Relaxed structures from a DFT study of Mg on Ir's site at the 1/2⟨110⟩ edge dislocation in Ir (Fm-3m)

They can include metastable forms and reference structures, such as a clean host or a free molecule. Learned potentials proposed many of the starting structures, and made any amorphous part.

The defect in the dipole's cell (Ir743Mg), relaxed in PBEsol with the first 502 atoms held:
744
Lattice="42.242 0 0 0.0701 26.5451 2.3458 0 0 9.383" pbc="T T T"
Ir 19.674 1.133 0.743
Ir 16.853 1.278 0.72
Ir 14.026 1.4 0.69
Ir 28.224 7.383 0.734
Ir 30.926 7.353 0.733
Ir 33.63 7.372 0.733
Ir 36.332 7.435 0.734
Ir 25.526 7.457 0.736
Ir 39.026 7.532 0.736
Ir 22.84 7.565 0.741
Ir 41.702 7.654 0.747
Ir 30.897 0.72 0.81
Ir 33.708 0.748 0.805
Ir 28.086 0.762 0.802
Ir 36.507 0.834 0.788
Ir 25.286 0.861 0.784
Ir 22.484 0.992 0.763
Ir 39.303 0.955 0.769
Ir 42.103 1.085 0.75
Ir 20.177 7.7 0.76
Ir 2.107 7.796 0.775
Ir 17.555 7.863 0.803
Ir 4.707 7.96 0.83
Ir 7.276 8.044 0.896
Ir 9.841 8.022 0.949
Ir 12.414 8.031 0.931
Ir 14.977 8.009 0.867
Ir 6.8 3.602 1.431
Ir 9.733 3.622 1.377
Ir 12.665 3.618 1.392
Ir 26.747 3.003 1.547
Ir 23.969 3.109 1.533
Ir 37.836 3.08 1.538
Ir 21.181 3.238 1.515
Ir 40.616 3.198 1.523
Ir 1.162 3.329 1.503
Ir 18.383 3.382 1.49
Ir 3.962 3.468 1.474
Ir 15.565 3.534 1.456
Ir 26.924 9.634 1.507
Ir 29.598 9.582 1.502
Ir 32.273 9.576 1.502
Ir 34.949 9.616 1.505
Ir 24.257 9.728 1.515
Ir 37.622 9.698 1.511
Ir 40.283 9.813 1.522
Ir 0.686 9.95 1.541
Ir 21.604 9.854 1.529
Ir 32.251 16.246 1.454
Ir 27.051 16.293 1.478
Ir 29.657 16.252 1.456
Ir 34.857 16.272 1.474
Ir 24.436 16.409 1.514
Ir 37.472 16.372 1.509
Ir 21.813 16.566 1.547
Ir 29.52 2.937 1.554
Ir 32.292 2.931 1.555
Ir 35.063 2.984 1.55
Ir 18.97 10.005 1.554
Ir 13.737 10.248 1.623
Ir 16.351 10.158 1.589
Ir 19.172 16.71 1.567
Ir 8.284 5.759 2.011
Ir 11.192 5.761 1.983
Ir 14.15 5.728 2.069
Ir 30.959 18.503 2.138
Ir 17.116 5.632 2.23
Ir 5.264 5.703 2.182
Ir 25.824 18.547 2.247
Ir 28.391 18.484 2.179
Ir 33.528 18.474 2.174
Ir 36.094 18.517 2.24
Ir 30.916 5.138 2.314
Ir 25.435 5.249 2.306
Ir 28.178 5.171 2.312
Ir 33.652 5.159 2.313
Ir 36.393 5.227 2.308
Ir 39.138 5.327 2.3
Ir 22.684 5.359 2.296
Ir 41.892 5.447 2.288
Ir 19.923 5.49 2.277
Ir 2.424 5.579 2.26
Ir 28.289 11.823 2.272
Ir 30.942 11.795 2.265
Ir 33.597 11.81 2.27
Ir 25.635 11.898 2.285
Ir 36.253 11.873 2.282
Ir 22.99 12.017 2.301
Ir 38.904 11.98 2.296
Ir 20.355 12.164 2.323
Ir 23.235 18.714 2.306
Ir 20.597 18.867 2.339
Ir 21.048 25.434 2.341
Ir 18.241 25.573 2.321
Ir 17.726 12.317 2.352
Ir 29.523 25.076 2.418
Ir 32.396 25.071 2.42
Ir 35.229 25.132 2.395
Ir 26.69 25.154 2.39
Ir 23.864 25.29 2.364
Ir 38.052 25.254 2.368
Ir 29.635 14.025 3.025
Ir 32.262 14.019 3.023
Ir 27.004 14.073 3.048
Ir 34.894 14.053 3.044
Ir 26.686 0.806 3.139
Ir 35.109 0.785 3.143
Ir 23.885 0.924 3.119
Ir 37.904 0.892 3.124
Ir 40.702 1.019 3.105
Ir 21.08 1.062 3.099
Ir 18.266 1.205 3.077
Ir 15.44 1.345 3.052
Ir 26.874 7.415 3.08
Ir 29.575 7.362 3.079
Ir 32.278 7.357 3.079
Ir 34.981 7.399 3.079
Ir 24.181 7.507 3.083
Ir 37.68 7.48 3.08
Ir 21.505 7.63 3.094
Ir 40.367 7.59 3.086
Ir 0.788 7.722 3.104
Ir 18.86 7.777 3.123
Ir 3.413 7.877 3.145
Ir 37.529 14.145 3.074
Ir 24.372 14.179 3.08
Ir 21.742 14.33 3.109
Ir 19.109 14.479 3.132
Ir 19.435 21.139 3.143
Ir 29.49 0.733 3.153
Ir 32.305 0.725 3.155
Ir 16.264 7.949 3.179
Ir 5.994 8.019 3.209
Ir 13.695 8.034 3.247
Ir 36.879 20.834 3.233
Ir 25.017 20.865 3.222
Ir 22.2 21.005 3.166
Ir 8.557 8.041 3.273
Ir 11.129 8.018 3.297
Ir 28.017 20.781 3.396
Ir 33.872 20.767 3.407
Ir 30.95 20.757 3.455
Ir 8.262 3.624 3.741
Ir 11.193 3.619 3.722
Ir 19.783 3.308 3.849
Ir 2.56 3.398 3.836
Ir 5.374 3.54 3.803
Ir 16.979 3.456 3.82
Ir 14.134 3.597 3.773
Ir 28.261 9.602 3.85
Ir 30.936 9.573 3.847
Ir 33.611 9.59 3.849
Ir 30.954 16.247 3.798
Ir 25.744 16.341 3.842
Ir 28.356 16.264 3.81
Ir 33.552 16.252 3.807
Ir 36.164 16.313 3.837
Ir 30.906 2.926 3.9
Ir 28.134 2.964 3.897
Ir 33.677 2.951 3.899
Ir 36.449 3.028 3.89
Ir 25.36 3.052 3.886
Ir 39.225 3.137 3.877
Ir 22.576 3.172 3.871
Ir 42.009 3.262 3.859
Ir 25.59 9.676 3.856
Ir 36.286 9.652 3.853
Ir 22.928 9.787 3.867
Ir 38.954 9.752 3.861
Ir 20.285 9.927 3.886
Ir 41.608 9.879 3.876
Ir 17.659 10.085 3.916
Ir 38.783 16.446 3.872
Ir 23.126 16.487 3.878
Ir 20.495 16.641 3.904
Ir 17.845 16.773 3.92
Ir 20.944 23.258 3.926
Ir 18.154 23.39 3.906
Ir 15.043 10.213 3.953
Ir 35.338 22.936 3.996
Ir 26.57 22.961 3.989
Ir 23.743 23.113 3.952
Ir 38.165 23.075 3.957
Ir 29.488 22.9 4.053
Ir 32.415 22.896 4.056
Ir 9.744 5.763 4.33
Ir 6.777 5.737 4.43
Ir 12.648 5.752 4.35
Ir 15.676 5.691 4.517
Ir 29.673 18.494 4.498
Ir 32.246 18.492 4.493
Ir 24.061 5.301 4.647
Ir 37.765 5.274 4.65
Ir 21.305 5.423 4.634
Ir 40.514 5.385 4.641
Ir 1.031 5.513 4.623
Ir 3.833 5.646 4.58
Ir 18.526 5.561 4.604
Ir 29.616 11.803 4.613
Ir 32.269 11.797 4.612
Ir 34.925 11.836 4.621
Ir 26.962 11.855 4.624
Ir 37.58 11.921 4.634
Ir 24.311 11.953 4.638
Ir 27.109 18.498 4.558
Ir 34.81 18.48 4.551
Ir 24.535 18.626 4.624
Ir 37.382 18.587 4.618
Ir 29.547 5.148 4.66
Ir 32.284 5.142 4.66
Ir 26.807 5.205 4.655
Ir 35.022 5.188 4.657
Ir 40.225 12.045 4.651
Ir 21.671 12.089 4.657
Ir 19.04 12.241 4.683
Ir 16.41 12.382 4.713
Ir 21.922 18.794 4.672
Ir 19.265 18.933 4.693
Ir 25.277 25.217 4.721
Ir 36.641 25.188 4.726
Ir 39.46 25.323 4.703
Ir 22.454 25.363 4.698
Ir 19.644 25.504 4.677
Ir 16.84 25.638 4.656
Ir 28.104 25.104 4.752
Ir 30.959 25.069 4.769
Ir 33.817 25.09 4.755
Ir 19.675 1.132 5.434
Ir 42.103 1.085 5.442
Ir 16.853 1.279 5.411
Ir 14.027 1.4 5.381
Ir 28.224 7.383 5.425
Ir 30.926 7.353 5.424
Ir 33.63 7.372 5.425
Ir 36.332 7.435 5.425
Ir 25.526 7.457 5.427
Ir 39.026 7.532 5.428
Ir 22.84 7.565 5.433
Ir 41.702 7.653 5.439
Ir 28.32 14.043 5.38
Ir 30.949 14.017 5.367
Ir 33.577 14.03 5.377
Ir 25.687 14.118 5.41
Ir 36.212 14.091 5.404
Ir 38.845 14.211 5.434
Ir 23.057 14.252 5.441
Ir 30.897 0.719 5.501
Ir 33.708 0.748 5.496
Ir 28.086 0.762 5.494
Ir 36.507 0.834 5.479
Ir 25.286 0.861 5.475
Ir 22.484 0.992 5.455
Ir 39.303 0.955 5.46
Ir 20.177 7.7 5.451
Ir 2.107 7.796 5.467
Ir 17.555 7.863 5.494
Ir 4.706 7.96 5.521
Ir 20.427 14.406 5.467
Ir 17.789 14.546 5.487
Ir 23.603 20.935 5.532
Ir 38.296 20.897 5.538
Ir 20.814 21.075 5.497
Ir 18.057 21.2 5.483
Ir 7.276 8.044 5.588
Ir 9.841 8.022 5.641
Ir 12.414 8.031 5.622
Ir 14.977 8.009 5.559
Ir 26.485 20.814 5.643
Ir 35.393 20.793 5.664
Ir 29.5 20.763 5.789
Ir 32.4 20.757 5.793
Ir 15.564 3.534 6.148
Ir 6.8 3.602 6.122
Ir 9.733 3.622 6.068
Ir 12.665 3.618 6.084
Ir 32.252 16.246 6.146
Ir 29.657 16.252 6.147
Ir 29.52 2.937 6.245
Ir 32.292 2.931 6.246
Ir 26.747 3.003 6.238
Ir 35.063 2.984 6.241
Ir 23.969 3.109 6.225
Ir 37.836 3.08 6.229
Ir 21.181 3.238 6.207
Ir 40.616 3.198 6.214
Ir 1.162 3.329 6.194
Ir 18.384 3.381 6.181
Ir 3.962 3.468 6.166
Ir 26.924 9.634 6.198
Ir 29.598 9.582 6.194
Ir 32.273 9.576 6.193
Ir 34.949 9.616 6.197
Ir 24.257 9.728 6.206
Ir 37.622 9.698 6.203
Ir 40.283 9.813 6.213
Ir 0.686 9.95 6.232
Ir 21.604 9.854 6.221
Ir 18.97 10.005 6.245
Ir 27.051 16.293 6.17
Ir 34.857 16.272 6.165
Ir 24.436 16.409 6.206
Ir 37.472 16.372 6.201
Ir 21.813 16.566 6.238
Ir 13.737 10.248 6.314
Ir 16.351 10.158 6.28
Ir 19.172 16.71 6.259
Ir 25.15 23.037 6.315
Ir 36.757 23.004 6.319
Ir 22.343 23.187 6.283
Ir 19.548 23.326 6.261
Ir 28.011 22.911 6.367
Ir 30.954 22.9 6.408
Ir 33.889 22.899 6.375
Ir 8.284 5.759 6.702
Ir 11.192 5.761 6.675
Ir 14.15 5.728 6.76
Ir 30.959 18.503 6.829
Ir 17.116 5.632 6.922
Ir 5.264 5.703 6.873
Ir 25.824 18.547 6.938
Ir 28.391 18.484 6.871
Ir 33.528 18.475 6.865
Ir 36.094 18.518 6.931
Ir 30.916 5.138 7.006
Ir 25.435 5.249 6.998
Ir 28.178 5.17 7.004
Ir 33.652 5.159 7.005
Ir 36.393 5.227 7
Ir 39.138 5.327 6.992
Ir 22.684 5.359 6.987
Ir 41.892 5.447 6.98
Ir 19.923 5.49 6.968
Ir 2.424 5.579 6.952
Ir 28.289 11.823 6.963
Ir 30.942 11.795 6.957
Ir 33.597 11.81 6.962
Ir 25.635 11.898 6.976
Ir 36.253 11.873 6.973
Ir 22.99 12.017 6.993
Ir 38.904 11.98 6.988
Ir 20.355 12.164 7.015
Ir 17.726 12.317 7.043
Ir 23.235 18.714 6.997
Ir 20.597 18.867 7.031
Ir 21.048 25.434 7.033
Ir 18.241 25.573 7.013
Ir 29.523 25.076 7.109
Ir 32.396 25.071 7.111
Ir 35.229 25.132 7.087
Ir 26.691 25.154 7.082
Ir 23.864 25.29 7.055
Ir 38.052 25.254 7.06
Ir 15.44 1.345 7.743
Ir 29.635 14.025 7.717
Ir 32.262 14.019 7.715
Ir 27.004 14.073 7.74
Ir 34.894 14.053 7.735
Ir 29.49 0.733 7.845
Ir 32.305 0.726 7.846
Ir 26.686 0.806 7.831
Ir 35.109 0.785 7.834
Ir 23.885 0.924 7.811
Ir 37.904 0.892 7.816
Ir 40.702 1.019 7.797
Ir 21.08 1.062 7.791
Ir 18.266 1.205 7.769
Ir 26.874 7.415 7.772
Ir 29.575 7.362 7.77
Ir 32.278 7.357 7.77
Ir 34.981 7.399 7.771
Ir 24.181 7.507 7.775
Ir 37.68 7.48 7.772
Ir 21.505 7.63 7.786
Ir 40.367 7.59 7.777
Ir 0.788 7.722 7.796
Ir 18.86 7.777 7.815
Ir 3.413 7.877 7.837
Ir 37.529 14.145 7.766
Ir 24.372 14.179 7.771
Ir 21.742 14.33 7.801
Ir 19.109 14.479 7.824
Ir 19.435 21.139 7.835
Ir 16.264 7.949 7.87
Ir 5.994 8.019 7.9
Ir 13.695 8.034 7.938
Ir 36.879 20.834 7.925
Ir 25.017 20.865 7.913
Ir 22.2 21.005 7.857
Ir 8.558 8.041 7.964
Ir 11.129 8.018 7.988
Ir 28.017 20.781 8.088
Ir 30.95 20.757 8.147
Ir 33.872 20.767 8.099
Ir 8.262 3.625 8.433
Ir 11.194 3.619 8.413
Ir 19.783 3.308 8.541
Ir 2.56 3.398 8.527
Ir 5.374 3.54 8.494
Ir 16.979 3.456 8.511
Ir 14.134 3.597 8.465
Ir 28.261 9.602 8.542
Ir 30.935 9.573 8.539
Ir 33.611 9.59 8.54
Ir 25.59 9.676 8.547
Ir 36.286 9.652 8.545
Ir 30.954 16.247 8.49
Ir 25.744 16.341 8.533
Ir 28.356 16.264 8.501
Ir 33.552 16.252 8.499
Ir 36.164 16.312 8.528
Ir 30.906 2.926 8.592
Ir 28.134 2.964 8.589
Ir 33.677 2.951 8.591
Ir 36.449 3.028 8.582
Ir 25.359 3.052 8.578
Ir 39.225 3.137 8.568
Ir 22.576 3.172 8.562
Ir 42.009 3.262 8.551
Ir 22.928 9.787 8.558
Ir 38.954 9.752 8.553
Ir 20.285 9.927 8.577
Ir 41.608 9.879 8.567
Ir 17.659 10.085 8.608
Ir 15.043 10.213 8.644
Ir 38.783 16.446 8.564
Ir 23.126 16.487 8.569
Ir 20.495 16.641 8.596
Ir 17.845 16.773 8.612
Ir 23.743 23.113 8.644
Ir 38.165 23.075 8.649
Ir 20.944 23.258 8.617
Ir 18.154 23.39 8.598
Ir 29.487 22.9 8.744
Ir 32.415 22.896 8.747
Ir 35.338 22.936 8.687
Ir 26.57 22.961 8.68
Ir 9.744 5.764 9.022
Ir 12.648 5.752 9.041
Ir 6.776 5.737 9.122
Ir 15.676 5.691 9.209
Ir 27.109 18.498 9.25
Ir 29.673 18.494 9.189
Ir 32.246 18.492 9.185
Ir 34.81 18.48 9.243
Ir 26.807 5.205 9.347
Ir 35.022 5.188 9.348
Ir 24.061 5.301 9.339
Ir 37.765 5.274 9.342
Ir 21.305 5.423 9.326
Ir 40.515 5.385 9.332
Ir 1.031 5.513 9.315
Ir 3.833 5.646 9.271
Ir 18.526 5.561 9.295
Ir 29.616 11.803 9.304
Ir 32.269 11.797 9.303
Ir 34.925 11.836 9.313
Ir 26.962 11.855 9.315
Ir 37.58 11.921 9.326
Ir 24.311 11.953 9.33
Ir 40.225 12.045 9.342
Ir 21.671 12.089 9.349
Ir 24.535 18.626 9.316
Ir 37.382 18.586 9.31
Ir 16.84 25.638 9.348
Ir 29.547 5.148 9.351
Ir 32.284 5.142 9.352
Ir 19.04 12.241 9.374
Ir 16.41 12.382 9.404
Ir 21.922 18.794 9.363
Ir 19.265 18.933 9.385
Ir 28.104 25.105 9.444
Ir 33.817 25.09 9.447
Ir 25.277 25.217 9.413
Ir 36.641 25.188 9.417
Ir 39.46 25.323 9.395
Ir 22.454 25.363 9.389
Ir 19.644 25.504 9.369
Ir 30.959 25.069 9.461
Ir 28.32 14.043 10.071
Ir 30.949 14.017 10.059
Ir 33.577 14.03 10.068
Ir 25.687 14.118 10.101
Ir 36.212 14.091 10.096
Ir 38.845 14.211 10.126
Ir 23.057 14.252 10.132
Ir 20.427 14.406 10.159
Ir 17.789 14.546 10.179
Ir 23.603 20.935 10.224
Ir 38.296 20.897 10.23
Ir 20.814 21.075 10.189
Ir 18.057 21.2 10.175
Ir 26.485 20.814 10.335
Ir 35.392 20.793 10.356
Ir 29.5 20.763 10.481
Ir 32.401 20.757 10.484
Ir 25.15 23.037 11.006
Ir 36.757 23.004 11.011
Ir 22.343 23.187 10.975
Ir 19.548 23.326 10.952
Ir 28.011 22.911 11.059
Ir 30.954 22.9 11.099
Ir 33.889 22.899 11.067
Ir 2.667 1.221 0.731
Ir 5.489 1.353 0.707
Ir 8.315 1.44 0.678
Ir 11.182 1.45 0.669
Ir 40.095 16.521 1.542
Ir 3.313 10.1 1.57
Ir 5.931 10.223 1.606
Ir 8.54 10.27 1.632
Ir 11.137 10.271 1.637
Ir 0.49 16.662 1.563
Ir 3.149 16.788 1.577
Ir 16.514 16.828 1.58
Ir 5.813 16.866 1.583
Ir 8.499 16.925 1.587
Ir 11.169 16.947 1.589
Ir 13.845 16.907 1.584
Ir 41.544 12.114 2.315
Ir 1.936 12.26 2.34
Ir 38.681 18.672 2.3
Ir 41.319 18.821 2.337
Ir 40.863 25.39 2.347
Ir 1.423 25.523 2.327
Ir 4.221 25.652 2.308
Ir 7.017 25.748 2.29
Ir 15.441 25.697 2.3
Ir 9.824 25.803 2.28
Ir 12.639 25.779 2.284
Ir 4.569 12.392 2.369
Ir 15.094 12.433 2.384
Ir 7.204 12.478 2.398
Ir 9.835 12.499 2.416
Ir 12.462 12.49 2.41
Ir 1.729 18.95 2.353
Ir 17.924 18.994 2.352
Ir 4.416 19.053 2.356
Mg 7.129 19.138 2.359
Ir 15.227 19.092 2.356
Ir 9.845 19.168 2.357
Ir 12.546 19.152 2.358
Ir 6.9 1.404 3.037
Ir 12.609 1.435 3.022
Ir 9.744 1.451 3.015
Ir 1.264 1.151 3.086
Ir 4.076 1.289 3.066
Ir 40.161 14.284 3.102
Ir 0.554 14.43 3.125
Ir 3.197 14.563 3.143
Ir 16.466 14.605 3.149
Ir 0.223 21.096 3.148
Ir 2.982 21.211 3.135
Ir 5.716 21.318 3.131
Ir 13.94 21.341 3.127
Ir 16.683 21.254 3.132
Ir 8.473 21.384 3.126
Ir 11.199 21.38 3.122
Ir 5.849 14.66 3.158
Ir 8.504 14.716 3.168
Ir 11.157 14.726 3.17
Ir 13.812 14.688 3.163
Ir 39.7 20.964 3.17
Ir 2.001 10.024 3.9
Ir 4.622 10.169 3.934
Ir 41.413 16.594 3.901
Ir 1.82 16.731 3.916
Ir 4.492 16.848 3.921
Ir 7.155 16.901 3.941
Ir 12.505 16.935 3.932
Ir 15.18 16.873 3.929
Ir 9.821 16.955 3.928
Ir 40.962 23.214 3.931
Ir 1.503 23.343 3.912
Ir 4.277 23.468 3.899
Ir 7.058 23.548 3.882
Ir 15.375 23.502 3.893
Ir 9.84 23.605 3.884
Ir 12.605 23.577 3.884
Ir 7.237 10.256 3.967
Ir 9.84 10.273 3.983
Ir 12.435 10.265 3.979
Ir 5.62 25.707 4.645
Ir 14.042 25.746 4.637
Ir 8.418 25.785 4.63
Ir 11.227 25.794 4.625
Ir 0.62 12.188 4.672
Ir 3.252 12.333 4.699
Ir 5.886 12.44 4.729
Ir 13.777 12.469 4.744
Ir 39.99 18.75 4.668
Ir 0.398 18.889 4.695
Ir 3.085 19.008 4.706
Ir 16.583 19.047 4.7
Ir 5.772 19.096 4.713
Ir 13.889 19.127 4.706
Ir 8.486 19.155 4.713
Ir 11.179 19.167 4.708
Ir 42.265 25.458 4.684
Ir 2.828 25.583 4.662
Ir 8.521 12.492 4.755
Ir 11.148 12.502 4.76
Ir 2.668 1.22 5.422
Ir 5.489 1.354 5.397
Ir 8.314 1.441 5.368
Ir 11.181 1.449 5.361
Ir 41.478 14.357 5.46
Ir 1.873 14.498 5.481
Ir 4.522 14.619 5.496
Ir 7.176 14.682 5.518
Ir 9.83 14.727 5.517
Ir 12.486 14.712 5.513
Ir 15.14 14.652 5.502
Ir 41.087 21.031 5.501
Ir 1.605 21.155 5.484
Ir 4.351 21.264 5.473
Ir 7.095 21.334 5.459
Ir 15.311 21.302 5.474
Ir 9.833 21.383 5.463
Ir 12.568 21.366 5.467
Ir 40.095 16.521 6.233
Ir 5.672 23.507 6.231
Ir 13.989 23.544 6.232
Ir 16.764 23.45 6.245
Ir 8.445 23.578 6.222
Ir 11.218 23.593 6.231
Ir 3.313 10.1 6.262
Ir 5.931 10.222 6.298
Ir 8.541 10.27 6.324
Ir 11.136 10.272 6.329
Ir 0.492 16.664 6.255
Ir 3.148 16.787 6.267
Ir 16.515 16.827 6.271
Ir 5.82 16.883 6.279
Ir 8.493 16.939 6.283
Ir 11.169 16.945 6.278
Ir 13.844 16.909 6.277
Ir 39.564 23.146 6.288
Ir 0.114 23.28 6.266
Ir 2.894 23.403 6.252
Ir 41.545 12.115 7.006
Ir 1.936 12.26 7.031
Ir 38.679 18.672 6.992
Ir 41.311 18.822 7.029
Ir 1.732 18.95 7.044
Ir 17.927 18.994 7.044
Ir 4.414 19.056 7.048
Ir 7.128 19.132 7.049
Ir 15.237 19.092 7.048
Ir 9.846 19.167 7.049
Ir 12.541 19.152 7.049
Ir 40.863 25.39 7.039
Ir 1.423 25.523 7.02
Ir 4.221 25.649 7.001
Ir 7.017 25.744 6.986
Ir 15.441 25.696 6.992
Ir 9.825 25.8 6.973
Ir 12.639 25.78 6.976
Ir 4.568 12.394 7.059
Ir 15.094 12.434 7.075
Ir 7.204 12.481 7.086
Ir 9.835 12.502 7.106
Ir 12.462 12.49 7.101
Ir 6.901 1.406 7.728
Ir 12.611 1.437 7.714
Ir 9.741 1.452 7.706
Ir 1.263 1.153 7.778
Ir 4.077 1.29 7.756
Ir 40.161 14.284 7.793
Ir 0.553 14.43 7.817
Ir 3.195 14.561 7.832
Ir 16.466 14.604 7.84
Ir 0.226 21.095 7.838
Ir 2.979 21.213 7.83
Ir 5.725 21.305 7.816
Ir 13.939 21.339 7.817
Ir 16.683 21.254 7.824
Ir 8.463 21.366 7.812
Ir 11.2 21.381 7.816
Ir 5.847 14.662 7.855
Ir 8.506 14.717 7.865
Ir 11.16 14.724 7.86
Ir 13.813 14.688 7.854
Ir 39.699 20.964 7.862
Ir 2.002 10.026 8.591
Ir 4.622 10.17 8.625
Ir 41.412 16.594 8.591
Ir 1.819 16.729 8.611
Ir 4.481 16.837 8.623
Ir 7.156 16.924 8.635
Ir 9.833 16.945 8.631
Ir 12.506 16.934 8.627
Ir 15.181 16.873 8.62
Ir 40.962 23.214 8.622
Ir 1.506 23.343 8.603
Ir 4.288 23.458 8.588
Ir 15.375 23.502 8.583
Ir 7.059 23.56 8.567
Ir 9.828 23.592 8.573
Ir 12.602 23.576 8.575
Ir 7.238 10.258 8.656
Ir 9.84 10.274 8.675
Ir 12.434 10.267 8.67
Ir 5.617 25.707 9.337
Ir 14.041 25.745 9.328
Ir 8.42 25.785 9.321
Ir 11.232 25.798 9.319
Ir 0.62 12.187 9.363
Ir 3.254 12.337 9.392
Ir 5.887 12.439 9.42
Ir 8.519 12.49 9.446
Ir 13.777 12.467 9.435
Ir 39.99 18.75 9.359
Ir 0.398 18.889 9.381
Ir 3.085 19.005 9.389
Ir 16.583 19.047 9.392
Ir 5.771 19.097 9.386
Ir 13.889 19.127 9.391
Ir 8.484 19.154 9.385
Ir 11.179 19.164 9.39
Ir 42.266 25.457 9.375
Ir 2.824 25.586 9.357
Ir 11.147 12.507 9.454
Ir 41.477 14.357 10.151
Ir 1.87 14.496 10.172
Ir 4.515 14.604 10.186
Ir 7.177 14.694 10.203
Ir 9.837 14.713 10.206
Ir 12.488 14.711 10.205
Ir 15.141 14.651 10.193
Ir 41.088 21.03 10.192
Ir 1.604 21.154 10.18
Ir 4.365 21.255 10.175
Ir 15.31 21.302 10.165
Ir 7.095 21.358 10.15
Ir 9.82 21.373 10.166
Ir 12.568 21.364 10.163
Ir 2.899 23.402 10.941
Ir 16.764 23.45 10.936
Ir 5.675 23.508 10.928
Ir 13.988 23.544 10.924
Ir 8.443 23.579 10.919
Ir 11.214 23.591 10.92
Ir 39.564 23.146 10.98
Ir 0.115 23.28 10.958
